Relaxed point defects in SrPtGa (Pnma)

Each is one defect in a periodic cell, named by the atoms that it adds and removes. Nearby atoms may have rearranged, and its site needn't be the most stable one. Unless it was free, the lattice is the bulk crystal's, which may come from another functional.

One interstitial H atom (Ga8HPt8Sr8), relaxed in r2SCAN with the lattice free:
25
Lattice="7.4765 4.4085 0.0836 -14.953 0 -0.167 -7.3918 -8.8172 8.0397" pbc="T T T"
Ga -6.503 1.097 0.132
Ga 1.283 1.097 0.573
Pt -9.049 1.097 0.751
Pt -1.432 1.097 0.812
Sr -11.305 -1.17 1.398
Sr -3.829 -1.044 1.481
H -5.864 1.097 2.032
Sr -7.478 -1.033 2.403
Sr -0.001 -1.181 2.487
Pt -5.182 -3.312 3.082
Pt -12.435 -3.312 3.417
Ga -9.826 -3.312 3.35
Ga -2.52 -3.312 3.42
Ga -12.252 -1.04 4.571
Ga -4.776 -1.174 4.655
Pt -9.55 -1.075 4.744
Pt -2.073 -1.139 4.828
Sr -7.24 -3.312 5.336
Sr -14.753 -3.312 5.458
Sr -10.932 -3.312 6.442
Sr -3.454 -3.312 6.59
Pt -13.304 -5.508 7.097
Pt -5.827 -5.524 7.18
Ga -15.987 -5.542 7.376
Ga -8.511 -5.49 7.459
